Relaxed structures from a DFT study of gaseous HfCl(NMe2); name: chloro(dimethylamido)hafnium

They can include metastable forms and fragments. An ion may have rearranged or come apart. Learned potentials proposed many of the starting structures.

The neutral form of HfCl(NMe2) (2 C, 1 Cl, 6 H, 1 Hf and 1 N atoms, singlet), relaxed in ωB97X-D3(BJ):
11
pbc="F F F"
Hf -1.724 1.201 -0.472
Cl -2.545 3.258 0.272
C 1 0.212 0.866
N -0.131 0.098 -0.029
C -0.119 -1.127 -0.822
H 1.021 -0.619 1.584
H 1.947 0.206 0.312
H 0.937 1.147 1.427
H -0.159 -2.018 -0.186
H -0.996 -1.175 -1.491
H 0.769 -1.184 -1.463

The cation of HfCl(NMe2) (2 C, 1 Cl, 6 H, 1 Hf and 1 N atoms, charge +1, doublet), relaxed in ωB97X-D3(BJ):
11
pbc="F F F"
Hf -1.85 0.592 -1.01
Cl -2.529 2.587 -0.185
C 0.647 0.602 0.906
N -0.218 0.043 -0.137
C 0.253 -1.254 -0.659
H 0.701 -0.087 1.753
H 1.653 0.761 0.51
H 0.246 1.555 1.249
H 0.284 -2.003 0.135
H -0.425 -1.647 -1.443
H 1.238 -1.151 -1.119

The anion of HfCl(NMe2) (2 C, 1 Cl, 6 H, 1 Hf and 1 N atoms, charge -1, doublet), relaxed in ωB97X-D3(BJ):
11
pbc="F F F"
Hf 1.922 0.372 -0.994
Cl 3.288 1.204 -2.843
C -1.224 0.469 -0.35
N 0.11 0.038 -0.044
C 0.159 -0.789 1.139
H -1.22 1.096 -1.247
H -1.904 -0.383 -0.54
H -1.671 1.06 0.47
H -0.453 -1.702 1.033
H -0.196 -0.254 2.038
H 1.19 -1.109 1.339
